Relaxed point defects in BiGaO3 (Pcca)

Each is one defect in a periodic cell, named by the atoms that it adds and removes. Nearby atoms may have rearranged, and its site needn't be the most stable one. Unless it was free, the lattice is the bulk crystal's, which may come from another functional.

Bi in place of one O atom (Bi17Ga16O47, charge +2, atomic moments summing to 0.8 μB), loosely relaxed in r2SCAN:
80
Lattice="10.8632 0 0 5.4316 0 -9.9682 5.4316 10.2833 0" pbc="T T T"
O 10.469 3.692 -9.677
O 10.426 8.899 -9.604
O 15.72 3.746 -9.49
O 15.818 8.933 -9.537
O 8.713 1.034 -9.34
O 14.102 1.017 -9.342
O 8.753 6.07 -9.33
O 14.09 6.154 -9.318
Ga 14.151 2.825 -8.98
Bi 12.031 5.188 -8.893
Bi 12.25 10.146 -8.88
Bi 17.682 4.999 -8.809
Bi 17.614 10.145 -8.82
Ga 9.291 7.738 -8.714
Ga 9.523 2.523 -8.588
Ga 14.816 7.701 -8.597
O 13.051 3.487 -7.63
O 13.457 8.486 -7.565
O 8.455 3.569 -7.47
O 18.877 8.384 -7.482
O 10.742 1.739 -7.386
O 16.136 7.031 -7.405
O 10.673 7.182 -7.408
Bi 5.258 2.267 -7.064
Ga 12.159 7.779 -6.414
Ga 12.042 2.569 -6.32
Ga 17.504 7.696 -6.344
Bi 14.899 5.28 -6.152
Bi 9.605 5.466 -6.11
Bi 9.323 10.023 -6.077
Bi 15.019 10.28 -6.069
Ga 7.59 3.027 -5.914
O 13.081 1.266 -5.479
O 11.303 4.031 -5.454
O 6.083 4.141 -5.535
O 13.02 6.397 -5.54
O 11.403 9.216 -5.545
O 16.913 9.196 -5.467
O 7.842 1.275 -5.394
O 7.675 6.508 -5.383
O 4.957 1.448 -4.867
O 10.426 1.3 -4.498
O 8.609 3.92 -4.541
O 14.141 4.069 -4.477
O 15.787 6.478 -4.518
O 10.382 6.428 -4.342
O 14.07 9.198 -4.327
O 8.8 9.288 -4.141
Bi 6.786 0.111 -3.917
Bi 12.251 5.166 -3.857
Bi 12.224 0.131 -3.777
Bi 6.738 5.341 -3.797
Ga 4.04 2.592 -3.69
Ga 9.511 2.599 -3.539
Ga 14.897 7.764 -3.508
Ga 9.524 7.752 -3.399
O 2.705 1.913 -2.566
O 5.412 3.259 -2.563
O 8.153 1.885 -2.471
O 10.852 3.36 -2.465
O 16.284 8.523 -2.491
O 8.128 7 -2.438
O 13.605 6.962 -2.441
O 10.913 8.476 -2.36
Ga 6.691 2.52 -1.442
Ga 12.176 2.521 -1.425
Ga 6.7 7.71 -1.405
Ga 12.235 7.647 -1.347
Bi 4.005 4.962 -1.18
Bi 9.54 5.124 -1.092
Bi 9.534 10.2 -1.119
Bi 14.923 10.205 -1.125
O 5.936 6.114 -0.845
O 11.437 0.986 -0.709
O 6.043 0.969 -0.646
O 11.454 6.139 -0.581
O 7.661 3.737 -0.363
O 7.723 8.887 -0.404
O 2.219 3.703 -0.331
O 13.211 8.771 -0.233

Bi in place of one Ga atom (Bi17Ga15O48, charge +2), loosely relaxed in r2SCAN:
80
Lattice="10.8632 0 0 5.4316 0 -9.9682 5.4316 10.2833 0" pbc="T T T"
O 8.692 1.188 -9.48
O 15.747 3.962 -9.465
O 14.066 6.328 -9.488
O 8.593 6.377 -9.488
O 10.415 9.049 -9.483
O 15.801 9.106 -9.477
O 14.161 1.148 -9.383
O 10.284 3.993 -9.376
Bi 6.831 0.001 -8.873
Bi 12.242 0.02 -8.882
Bi 12.198 5.119 -8.882
Bi 17.607 5.137 -8.871
Ga 9.576 2.511 -8.558
Ga 14.849 2.636 -8.56
Ga 9.493 7.719 -8.591
Ga 14.923 7.72 -8.632
O 5.393 1.897 -7.495
O 8.14 3.25 -7.526
O 16.274 7.054 -7.486
O 13.543 8.395 -7.52
O 19.059 8.504 -7.466
O 10.86 1.8 -7.413
O 13.537 3.344 -7.439
O 10.772 6.934 -7.449
Ga 12.176 7.703 -6.465
Ga 17.68 7.718 -6.463
Ga 12.213 2.568 -6.347
Bi 6.787 2.564 -6.083
Bi 9.523 5.165 -6.142
Bi 14.762 5.314 -6.093
Bi 15.119 10.101 -6.096
Bi 9.492 10.268 -6.125
O 7.701 0.83 -5.611
O 5.863 4.279 -5.57
O 13.115 1.213 -5.455
O 7.685 6.391 -5.52
O 11.311 9.006 -5.486
O 11.315 3.917 -5.442
O 12.917 6.356 -5.443
O 16.953 9.051 -5.411
O 5.175 1.469 -4.695
O 8.406 3.65 -4.707
O 10.372 1.122 -4.494
O 14.06 3.998 -4.497
O 15.759 6.368 -4.409
O 14.116 9.028 -4.42
O 10.169 6.145 -4.328
O 8.833 9.267 -4.317
Bi 12.285 0.034 -3.793
Bi 12.154 5.101 -3.8
Bi 6.791 5.359 -3.822
Bi 12.231 10.043 -3.819
Ga 9.486 2.503 -3.632
Ga 4.122 2.647 -3.628
Ga 9.52 7.712 -3.555
Ga 14.953 7.712 -3.436
O 8.132 1.776 -2.551
O 10.834 3.25 -2.56
O 5.497 3.376 -2.573
O 2.802 1.89 -2.53
O 8.098 7.066 -2.513
O 10.969 8.342 -2.543
O 13.619 6.932 -2.398
O 16.304 8.493 -2.423
Ga 6.802 2.569 -1.498
Ga 12.237 2.568 -1.473
Ga 6.782 7.748 -1.345
Ga 12.257 7.668 -1.339
Bi 4.108 0.019 -1.128
Bi 9.548 0.011 -1.114
Bi 4.033 5.139 -1.115
Bi 9.474 5.135 -1.125
O 11.461 1.144 -0.598
O 12.979 4.004 -0.588
O 5.946 6.302 -0.557
O 5.941 1.253 -0.51
O 7.648 3.888 -0.495
O 11.304 6.355 -0.466
O 7.708 9.08 -0.469
O 13.071 9.12 -0.539

Bi in place of one Ga atom (Bi17Ga15O48, charge +1, atomic moments summing to 0.9 μB), loosely relaxed in r2SCAN:
80
Lattice="10.8632 0 0 5.4316 0 -9.9682 5.4316 10.2833 0" pbc="T T T"
O 8.678 1.187 -9.481
O 14.063 1.217 -9.516
O 10.374 3.933 -9.497
O 15.759 3.967 -9.458
O 8.646 6.332 -9.475
O 14.073 6.333 -9.478
O 10.358 9.105 -9.459
O 15.793 9.103 -9.463
Bi 12.235 0.014 -8.879
Bi 12.204 5.126 -8.876
Bi 17.636 5.151 -8.872
Bi 12.234 10.275 -8.872
Ga 9.597 2.524 -8.607
Ga 14.817 2.63 -8.609
Ga 9.49 7.722 -8.588
Ga 14.92 7.722 -8.601
O 5.28 1.797 -7.562
O 8.234 3.358 -7.605
O 10.872 1.811 -7.452
O 13.506 3.334 -7.482
O 10.807 6.979 -7.474
O 13.55 8.403 -7.486
O 19.005 8.459 -7.503
O 16.253 7.047 -7.446
Ga 12.208 2.565 -6.363
Ga 12.176 7.712 -6.43
Ga 17.674 7.708 -6.428
Bi 6.786 2.56 -6.209
Bi 9.527 5.156 -6.099
Bi 14.792 5.312 -6.09
Bi 15.089 10.098 -6.093
Bi 9.488 10.269 -6.085
O 7.726 0.78 -5.584
O 13.094 1.208 -5.462
O 5.833 4.311 -5.53
O 7.697 6.4 -5.478
O 11.333 3.911 -5.434
O 12.931 6.359 -5.429
O 11.296 8.988 -5.431
O 16.935 9.039 -5.387
O 5.082 1.353 -4.625
O 8.497 3.768 -4.637
O 10.364 1.14 -4.498
O 14.068 3.98 -4.493
O 15.747 6.373 -4.406
O 14.13 9.023 -4.412
O 10.231 6.182 -4.322
O 8.771 9.226 -4.309
Bi 12.257 0.035 -3.795
Bi 12.183 5.096 -3.802
Bi 6.782 5.301 -3.822
Bi 12.244 10.101 -3.821
Ga 9.502 2.534 -3.628
Ga 4.113 2.619 -3.619
Ga 9.529 7.715 -3.55
Ga 14.962 7.714 -3.437
O 5.501 3.345 -2.576
O 8.144 1.804 -2.549
O 2.794 1.888 -2.503
O 10.853 3.252 -2.54
O 8.156 7.028 -2.468
O 10.935 8.387 -2.506
O 13.614 6.95 -2.4
O 16.332 8.473 -2.429
Ga 6.809 2.568 -1.471
Ga 12.24 2.569 -1.451
Ga 6.81 7.72 -1.363
Ga 12.244 7.689 -1.361
Bi 4.092 0.004 -1.132
Bi 9.525 0.019 -1.142
Bi 4.058 5.136 -1.142
Bi 9.491 5.15 -1.129
O 11.438 1.15 -0.585
O 13.002 4.006 -0.579
O 5.93 1.222 -0.535
O 7.658 3.921 -0.514
O 5.941 6.314 -0.546
O 11.328 6.366 -0.47
O 7.686 9.066 -0.461
O 13.077 9.11 -0.532

Sn in place of one Ga atom (Bi16Ga15O48Sn, charge +1), loosely relaxed in r2SCAN:
80
Lattice="10.8632 0 0 5.4316 0 -9.9682 5.4316 10.2833 0" pbc="T T T"
O 14.096 1.148 -9.461
O 8.683 1.157 -9.468
O 8.622 6.32 -9.454
O 14.077 6.3 -9.455
O 15.793 9.067 -9.473
O 10.298 3.942 -9.377
O 15.744 3.931 -9.446
O 10.371 9.06 -9.448
Bi 17.618 5.099 -8.851
Bi 12.243 10.26 -8.877
Bi 17.655 10.265 -8.874
Bi 12.195 5.098 -8.846
Ga 14.82 2.591 -8.583
Ga 9.48 7.698 -8.567
Ga 14.906 7.707 -8.592
Ga 9.48 2.527 -8.522
O 5.319 1.817 -7.523
O 8.061 3.201 -7.479
O 13.488 3.285 -7.48
O 16.261 7.01 -7.468
O 13.537 8.406 -7.509
O 19.009 8.452 -7.471
O 10.8 1.795 -7.406
O 10.793 6.947 -7.446
Ga 12.168 2.552 -6.36
Ga 12.17 7.71 -6.438
Ga 17.634 7.712 -6.419
Sn 6.645 2.51 -6.194
Bi 9.472 5.147 -6.091
Bi 14.824 5.28 -6.1
Bi 15.027 10.21 -6.071
Bi 9.466 10.273 -6.123
O 5.921 4.221 -5.581
O 11.384 9.135 -5.556
O 11.351 3.974 -5.492
O 16.907 9.124 -5.473
O 7.739 1.077 -5.424
O 13.103 1.241 -5.435
O 7.68 6.442 -5.431
O 12.997 6.407 -5.424
O 5.115 1.468 -4.74
O 10.398 1.205 -4.5
O 8.522 3.857 -4.525
O 15.769 6.42 -4.496
O 14.098 4.032 -4.449
O 10.277 6.277 -4.429
O 14.117 9.125 -4.345
O 8.817 9.265 -4.303
Bi 12.254 0.034 -3.809
Bi 12.176 5.141 -3.83
Bi 6.767 5.281 -3.825
Bi 12.217 10.169 -3.827
Ga 9.484 2.545 -3.597
Ga 4.098 2.617 -3.625
Ga 9.505 7.71 -3.547
Ga 14.931 7.71 -3.48
O 8.163 1.775 -2.506
O 2.779 1.859 -2.53
O 5.483 3.297 -2.55
O 10.858 3.266 -2.526
O 8.141 7.001 -2.481
O 10.935 8.358 -2.512
O 16.318 8.431 -2.451
O 13.619 6.924 -2.414
Ga 6.805 2.539 -1.46
Ga 12.234 2.549 -1.457
Ga 6.79 7.698 -1.366
Ga 12.239 7.656 -1.364
Bi 4.046 5.109 -1.09
Bi 9.481 5.117 -1.11
Bi 9.523 10.268 -1.124
Bi 14.955 10.254 -1.126
O 11.437 1.117 -0.604
O 5.955 1.168 -0.548
O 7.627 3.888 -0.49
O 13.026 3.928 -0.521
O 5.941 6.286 -0.529
O 11.346 6.292 -0.5
O 7.68 9.043 -0.47
O 13.077 9.058 -0.5

Sn in place of one Ga atom (Bi16Ga15O48Sn, charge -1), loosely relaxed in r2SCAN:
80
Lattice="10.8632 0 0 5.4316 0 -9.9682 5.4316 10.2833 0" pbc="T T T"
O 13.928 1.295 -9.654
O 10.502 3.82 -9.635
O 8.692 1.176 -9.426
O 15.751 3.931 -9.382
O 8.748 6.244 -9.437
O 14.096 6.315 -9.429
O 15.781 9.071 -9.437
O 10.254 9.159 -9.438
Bi 12.202 5.165 -8.857
Bi 17.658 10.235 -8.873
Bi 6.778 0.003 -8.821
Bi 17.698 5.127 -8.835
Ga 9.646 2.545 -8.597
Ga 14.713 2.598 -8.597
Ga 9.491 7.714 -8.579
Ga 14.928 7.702 -8.537
O 13.374 3.403 -7.552
O 10.947 1.728 -7.518
O 10.89 7.102 -7.497
O 18.92 8.334 -7.549
O 13.609 8.463 -7.453
O 8.633 3.538 -7.4
O 16.249 6.936 -7.45
O 15.654 1.683 -7.307
Sn 6.823 2.446 -6.766
Ga 12.191 2.544 -6.381
Ga 12.25 7.74 -6.381
Ga 17.605 7.678 -6.39
Bi 9.493 0.014 -6.075
Bi 14.951 5.098 -6.125
Bi 9.549 5.22 -6.083
Bi 9.472 10.224 -6.074
O 6.003 3.923 -5.564
O 13.086 1.201 -5.472
O 11.359 3.929 -5.478
O 7.616 6.342 -5.473
O 13.053 6.295 -5.541
O 16.831 9.12 -5.524
O 11.485 9.174 -5.511
O 7.736 1.299 -5.292
O 10.389 1.237 -4.498
O 14.133 3.919 -4.471
O 15.77 6.322 -4.507
O 4.907 1.119 -4.432
O 8.736 4.061 -4.396
O 10.434 6.391 -4.378
O 14.136 9.113 -4.41
O 8.634 9.074 -4.312
Bi 6.798 5.09 -3.89
Bi 12.236 5.118 -3.866
Bi 6.799 0.022 -3.808
Bi 12.217 0.001 -3.844
Ga 4.097 2.532 -3.569
Ga 9.492 2.581 -3.594
Ga 14.955 7.691 -3.572
Ga 9.505 7.693 -3.47
O 2.731 1.846 -2.471
O 8.164 1.874 -2.476
O 5.474 3.248 -2.51
O 10.869 3.273 -2.478
O 13.593 6.957 -2.508
O 16.33 8.413 -2.525
O 8.167 6.897 -2.434
O 10.854 8.443 -2.413
Ga 12.223 2.559 -1.403
Ga 6.799 7.691 -1.432
Ga 12.243 7.686 -1.428
Ga 6.806 2.555 -1.347
Bi 4.103 5.086 -1.156
Bi 9.497 0.028 -1.15
Bi 9.527 5.11 -1.091
Bi 9.489 10.261 -1.113
O 5.929 6.314 -0.576
O 13.084 9.076 -0.565
O 5.919 1.141 -0.538
O 11.375 1.191 -0.495
O 13.079 3.922 -0.491
O 7.672 3.961 -0.492
O 11.426 6.307 -0.499
O 7.619 9.065 -0.504

Sn in place of one Ga atom (Bi16Ga15O48Sn, charge +1), loosely relaxed in HSE06:
80
Lattice="10.8632 0 0 5.4316 0 -9.9682 5.4316 10.2833 0" pbc="T T T"
O 8.689 1.155 -9.454
O 14.103 1.15 -9.454
O 15.782 9.067 -9.464
O 10.292 3.934 -9.371
O 15.739 3.931 -9.441
O 8.634 6.313 -9.439
O 14.092 6.299 -9.446
O 10.357 9.061 -9.439
Bi 12.196 5.098 -8.871
Bi 17.621 5.097 -8.873
Bi 12.24 10.25 -8.902
Bi 17.659 10.259 -8.898
Ga 14.828 2.588 -8.572
Ga 14.908 7.707 -8.573
Ga 9.472 2.529 -8.502
Ga 9.478 7.698 -8.55
O 5.321 1.819 -7.512
O 8.046 3.192 -7.469
O 13.485 3.283 -7.498
O 16.259 7.016 -7.457
O 13.529 8.403 -7.514
O 19.002 8.454 -7.477
O 10.794 1.803 -7.399
O 10.788 6.951 -7.44
Ga 12.172 2.557 -6.379
Ga 12.169 7.707 -6.448
Ga 17.638 7.719 -6.427
Sn 6.638 2.502 -6.205
Bi 9.473 5.143 -6.063
Bi 14.84 5.281 -6.075
Bi 15.027 10.23 -6.052
Bi 9.478 10.282 -6.1
O 5.924 4.182 -5.565
O 11.392 9.126 -5.551
O 13.095 1.237 -5.457
O 11.363 3.977 -5.503
O 7.661 6.425 -5.453
O 16.906 9.126 -5.48
O 7.722 1.094 -5.433
O 12.995 6.401 -5.441
O 5.104 1.473 -4.742
O 10.384 1.199 -4.481
O 8.544 3.868 -4.508
O 15.764 6.411 -4.478
O 14.105 4.035 -4.447
O 10.273 6.281 -4.426
O 14.119 9.118 -4.346
O 8.811 9.249 -4.314
Bi 12.18 5.136 -3.86
Bi 6.772 5.276 -3.85
Bi 12.232 10.167 -3.851
Bi 12.26 0.043 -3.841
Ga 9.482 2.546 -3.576
Ga 4.106 2.627 -3.616
Ga 9.508 7.712 -3.535
Ga 14.934 7.71 -3.47
O 8.163 1.783 -2.495
O 2.782 1.865 -2.536
O 5.483 3.297 -2.544
O 10.863 3.267 -2.528
O 8.137 7.003 -2.488
O 10.939 8.357 -2.518
O 16.316 8.432 -2.455
O 13.623 6.928 -2.414
Ga 6.801 2.542 -1.465
Ga 12.235 2.549 -1.47
Ga 6.786 7.696 -1.383
Ga 12.241 7.655 -1.379
Bi 4.048 5.111 -1.067
Bi 9.482 5.122 -1.085
Bi 9.525 10.271 -1.094
Bi 14.958 10.256 -1.101
O 11.441 1.124 -0.604
O 5.958 1.168 -0.55
O 7.619 3.898 -0.503
O 13.019 3.926 -0.526
O 5.949 6.284 -0.537
O 11.361 6.29 -0.507
O 7.662 9.048 -0.489
O 13.063 9.062 -0.515

Sn in place of one Ga atom (Bi16Ga15O48Sn, charge -1), relaxed in HSE06:
80
Lattice="10.8632 0 0 5.4316 0 -9.9682 5.4316 10.2833 0" pbc="T T T"
O 13.959 1.277 -9.627
O 10.482 3.833 -9.616
O 8.698 1.171 -9.415
O 15.746 3.927 -9.373
O 8.752 6.246 -9.428
O 14.107 6.313 -9.425
O 15.773 9.071 -9.433
O 10.25 9.157 -9.428
Bi 17.701 5.13 -8.87
Bi 12.209 5.154 -8.878
Bi 17.655 10.238 -8.894
Bi 12.221 10.281 -8.862
Ga 9.643 2.546 -8.585
Ga 14.721 2.593 -8.58
Ga 9.486 7.718 -8.559
Ga 14.93 7.701 -8.527
O 13.367 3.396 -7.572
O 18.906 8.333 -7.56
O 10.941 1.732 -7.517
O 10.885 7.103 -7.499
O 13.604 8.458 -7.462
O 8.637 3.542 -7.395
O 16.248 6.944 -7.444
O 15.644 1.701 -7.271
Sn 6.825 2.459 -6.761
Ga 12.191 2.545 -6.396
Ga 12.242 7.741 -6.399
Ga 17.608 7.682 -6.399
Bi 14.957 5.116 -6.092
Bi 9.555 5.211 -6.077
Bi 9.467 10.242 -6.061
Bi 9.496 0.01 -6.042
O 6.017 3.947 -5.58
O 13.074 1.202 -5.482
O 11.368 3.929 -5.491
O 7.614 6.345 -5.481
O 13.046 6.306 -5.542
O 16.838 9.12 -5.524
O 11.487 9.169 -5.517
O 7.715 1.273 -5.32
O 10.372 1.229 -4.484
O 14.142 3.924 -4.468
O 15.761 6.322 -4.491
O 4.898 1.12 -4.425
O 8.735 4.046 -4.407
O 10.426 6.38 -4.355
O 14.143 9.107 -4.403
O 8.632 9.076 -4.282
Bi 6.808 5.098 -3.913
Bi 12.231 5.129 -3.893
Bi 17.658 10.278 -3.863
Bi 6.794 0.016 -3.838
Ga 4.093 2.536 -3.562
Ga 9.493 2.58 -3.581
Ga 14.956 7.691 -3.556
Ga 9.505 7.689 -3.458
O 2.736 1.845 -2.469
O 8.166 1.87 -2.476
O 5.468 3.249 -2.511
O 10.868 3.27 -2.479
O 13.593 6.965 -2.5
O 16.336 8.407 -2.523
O 8.173 6.892 -2.425
O 10.852 8.44 -2.41
Ga 6.803 2.554 -1.374
Ga 12.225 2.556 -1.422
Ga 6.804 7.683 -1.443
Ga 12.24 7.691 -1.436
Bi 9.492 0.026 -1.126
Bi 4.108 5.09 -1.134
Bi 9.526 5.106 -1.068
Bi 9.497 10.261 -1.098
O 5.935 6.311 -0.582
O 13.075 9.081 -0.57
O 5.936 1.14 -0.548
O 11.387 1.191 -0.503
O 13.07 3.918 -0.499
O 7.656 3.963 -0.513
O 11.439 6.306 -0.506
O 7.613 9.07 -0.524

Sn in place of one Ga atom (Bi16Ga15O48Sn, atomic moments summing to 0.7 μB), loosely relaxed in HSE06:
80
Lattice="10.8632 0 0 5.4316 0 -9.9682 5.4316 10.2833 0" pbc="T T T"
O 14.012 1.25 -9.555
O 10.422 3.908 -9.536
O 8.682 1.199 -9.442
O 15.754 3.955 -9.422
O 8.71 6.298 -9.441
O 14.105 6.333 -9.447
O 10.29 9.144 -9.427
O 15.763 9.105 -9.438
Bi 12.212 5.16 -8.883
Bi 17.668 5.168 -8.896
Bi 12.21 10.266 -8.891
Bi 17.651 10.266 -8.888
Ga 9.614 2.55 -8.591
Ga 14.79 2.614 -8.594
Ga 9.491 7.724 -8.55
Ga 14.922 7.724 -8.547
O 10.908 1.79 -7.495
O 8.412 3.443 -7.461
O 13.457 3.363 -7.531
O 16.244 6.992 -7.45
O 10.856 7.05 -7.478
O 18.95 8.393 -7.519
O 13.565 8.451 -7.485
O 5.076 1.747 -7.405
Sn 6.787 2.536 -6.568
Ga 12.21 2.559 -6.401
Ga 12.226 7.722 -6.411
Ga 17.631 7.691 -6.414
Bi 9.532 5.174 -6.067
Bi 14.91 5.167 -6.07
Bi 9.483 10.243 -6.06
Bi 14.966 10.239 -6.063
O 13.068 1.184 -5.511
O 5.921 3.943 -5.456
O 11.364 3.917 -5.474
O 7.596 6.3 -5.526
O 13.022 6.304 -5.527
O 11.41 9.087 -5.477
O 16.845 9.083 -5.485
O 7.672 1.153 -5.443
O 4.932 1.169 -4.468
O 10.345 1.173 -4.462
O 8.651 3.933 -4.489
O 14.1 3.928 -4.475
O 10.335 6.297 -4.365
O 15.759 6.311 -4.439
O 8.666 9.084 -4.377
O 14.113 9.069 -4.444
Bi 12.232 -0.001 -3.868
Bi 6.803 5.147 -3.868
Bi 12.216 5.106 -3.871
Bi 12.217 10.232 -3.845
Ga 4.113 2.571 -3.572
Ga 9.514 2.57 -3.576
Ga 9.522 7.708 -3.504
Ga 14.96 7.708 -3.535
O 2.766 1.863 -2.471
O 8.181 1.859 -2.474
O 5.48 3.293 -2.517
O 10.892 3.282 -2.519
O 13.615 6.981 -2.467
O 10.897 8.443 -2.485
O 16.336 8.442 -2.515
O 8.175 6.967 -2.447
Ga 6.811 2.569 -1.41
Ga 12.24 2.568 -1.433
Ga 6.8 7.71 -1.433
Ga 12.249 7.708 -1.433
Bi 4.066 0.018 -1.099
Bi 9.496 0.034 -1.119
Bi 4.086 5.13 -1.122
Bi 9.509 5.144 -1.089
O 5.946 6.331 -0.564
O 13.06 9.108 -0.556
O 5.934 1.189 -0.534
O 11.396 1.193 -0.533
O 7.646 3.966 -0.517
O 13.045 3.966 -0.528
O 11.396 6.345 -0.525
O 7.619 9.091 -0.518

F in place of one O atom (Bi16FGa16O47, charge +1), loosely relaxed in r2SCAN:
80
Lattice="10.8632 0 0 5.4316 0 -9.9682 5.4316 10.2833 0" pbc="T T T"
O 15.768 3.885 -9.58
O 10.392 9.007 -9.554
O 15.787 9.019 -9.555
O 10.383 3.917 -9.513
O 8.688 1.14 -9.378
O 14.101 6.28 -9.359
O 14.137 1.054 -9.323
O 8.663 6.255 -9.337
Ga 14.372 2.834 -8.996
Bi 6.76 0.038 -8.86
Bi 17.608 5.054 -8.825
Bi 12.125 5.246 -8.809
Bi 17.608 10.209 -8.847
Ga 9.525 2.579 -8.563
Ga 9.462 7.746 -8.57
Ga 14.905 7.746 -8.545
O 10.88 1.886 -7.485
O 8.22 3.429 -7.498
O 10.891 7.066 -7.527
O 16.298 7.086 -7.484
O 13.554 8.544 -7.502
F 5.724 2.156 -7.399
O 13.566 3.387 -7.417
O 19.044 8.53 -7.442
Ga 12.224 2.565 -6.379
Ga 12.261 7.743 -6.405
Ga 17.686 7.729 -6.402
Bi 4.102 0.03 -6.086
Ga 7.128 2.728 -6.146
Bi 14.97 5.066 -6.115
Bi 9.537 5.155 -6.118
Bi 14.993 10.217 -6.084
O 7.643 1.062 -5.58
O 13.036 1.114 -5.565
O 7.599 6.248 -5.599
O 13.032 6.243 -5.633
O 11.332 3.875 -5.422
O 11.342 9.007 -5.415
O 16.812 8.998 -5.38
O 5.922 3.88 -5.349
O 8.549 3.725 -4.727
O 14.075 3.869 -4.553
O 8.671 9.048 -4.584
O 14.072 8.972 -4.553
O 4.91 1.123 -4.352
O 10.333 1.092 -4.359
O 15.759 6.228 -4.357
O 10.259 6.202 -4.318
Bi 12.25 5.112 -3.888
Bi 6.791 5.172 -3.851
Bi 12.25 10.226 -3.857
Bi 17.689 10.257 -3.847
Ga 4.117 2.596 -3.554
Ga 9.527 2.582 -3.598
Ga 14.97 7.701 -3.555
Ga 9.546 7.753 -3.589
O 2.729 1.939 -2.481
O 8.16 1.959 -2.482
O 5.445 3.398 -2.467
O 10.85 3.402 -2.536
O 13.604 7.027 -2.468
O 8.175 7.15 -2.466
O 10.905 8.493 -2.515
O 16.289 8.498 -2.471
Ga 6.751 2.565 -1.42
Ga 12.172 2.598 -1.444
Ga 12.215 7.705 -1.418
Ga 6.772 7.76 -1.385
Bi 4.012 5.125 -1.107
Bi 9.505 5.234 -1.141
Bi 14.919 10.237 -1.127
Bi 9.468 10.276 -1.122
O 5.974 1.1 -0.603
O 11.392 1.122 -0.646
O 6.015 6.229 -0.646
O 11.385 6.249 -0.608
O 13.054 3.888 -0.445
O 13.101 8.977 -0.413
O 7.642 9.063 -0.4
O 7.695 3.719 -0.259

F in place of one O atom (Bi16FGa16O47, charge -1), loosely relaxed in r2SCAN:
80
Lattice="10.8632 0 0 5.4316 0 -9.9682 5.4316 10.2833 0" pbc="T T T"
O 13.762 1.584 -9.916
O 8.581 1.298 -9.452
O 14.042 6.513 -9.548
O 10.354 4.076 -9.391
O 8.59 6.419 -9.448
O 10.134 9.34 -9.422
O 15.572 4.058 -9.269
O 15.751 9.243 -9.335
Bi 6.664 0.141 -8.865
Bi 12.231 0.119 -8.91
Bi 12.195 5.274 -8.857
Bi 17.525 5.094 -8.812
Ga 9.682 2.546 -8.615
Ga 15.017 7.731 -8.564
Ga 9.54 7.779 -8.626
Ga 14.787 2.417 -8.388
F 6.418 2.354 -7.783
O 10.936 7.121 -7.569
O 10.971 1.723 -7.54
O 13.348 3.485 -7.467
O 16.372 6.946 -7.541
O 19.062 8.471 -7.465
O 13.69 8.413 -7.41
O 8.635 3.414 -7.313
Ga 12.213 2.512 -6.365
Ga 17.738 7.648 -6.439
Ga 12.302 7.681 -6.402
Bi 9.486 10.235 -6.185
Ga 7.348 2.749 -6.128
Bi 14.884 4.96 -6.118
Bi 9.563 5.162 -6.132
Bi 14.933 10.123 -6.113
O 12.936 6.099 -5.656
O 7.606 0.994 -5.619
O 13.022 1.011 -5.628
O 7.587 6.138 -5.644
O 5.947 3.774 -5.445
O 11.374 8.909 -5.403
O 16.79 8.895 -5.449
O 11.232 3.698 -5.309
O 8.551 3.712 -4.705
O 14.054 3.713 -4.561
O 8.604 8.884 -4.565
O 14.065 8.894 -4.536
O 4.853 0.997 -4.379
O 10.33 0.993 -4.403
O 15.671 6.103 -4.334
O 10.239 6.078 -4.198
Bi 17.676 10.107 -3.899
Bi 12.187 10.162 -3.881
Bi 6.726 5.012 -3.846
Bi 12.197 5.001 -3.846
Ga 9.642 2.556 -3.699
Ga 4.2 2.518 -3.556
Ga 14.988 7.64 -3.553
Ga 9.524 7.659 -3.532
O 8.258 1.922 -2.573
O 5.616 3.253 -2.588
O 10.976 3.279 -2.592
O 10.927 8.405 -2.551
O 16.39 8.433 -2.601
O 2.875 1.871 -2.373
O 8.195 7.012 -2.374
O 13.661 6.981 -2.382
Ga 12.289 2.582 -1.43
Ga 12.241 7.718 -1.394
Ga 6.809 7.764 -1.383
Ga 6.968 2.549 -1.322
Bi 9.414 0.17 -1.244
Bi 4.012 0.088 -1.078
Bi 4.028 5.244 -1.065
Bi 9.465 5.194 -1.074
O 7.474 4.236 -0.706
O 12.939 9.298 -0.74
O 12.961 4.078 -0.597
O 11.316 1.306 -0.53
O 7.522 9.248 -0.533
O 5.755 1.406 -0.412
O 11.334 6.445 -0.401
O 5.788 6.58 -0.417
